Relaxed crystal structures

MoSiSb (P4/nmm), relaxed in r2SCAN:
{"group": "P4/nmm", "origin": 2, "cell": {"a": 3.601, "c": 8.102}, "sites": [["Mo", "2c", 0.25, 0.25, 0.2265], ["Si", "2a", 0.75, 0.25, 0], ["Sb", "2c", 0.25, 0.25, 0.6246]]}

Hf2TlSi2Sb2 (I4/mmm), relaxed in r2SCAN:
{"group": "I4/mmm", "cell": {"a": 3.608, "c": 24.929}, "sites": [["Tl", "2a", 0, 0, 0], ["Hf", "4e", 0, 0, 0.1661], ["Si", "4d", 0, 0.5, 0.25], ["Sb", "4e", 0, 0, 0.3958]]}

Nb2AuSi2Sb2 (P-4m2), relaxed in r2SCAN:
{"group": "P-4m2", "cell": {"a": 3.632, "c": 10.434}, "sites": [["Si", "1a", 0, 0, 0], ["Si", "1b", 0.5, 0.5, 0], ["Nb", "2g", 0, 0.5, 0.1877], ["Sb", "2g", 0, 0.5, 0.6949], ["Au", "1d", 0, 0, 0.5]]}
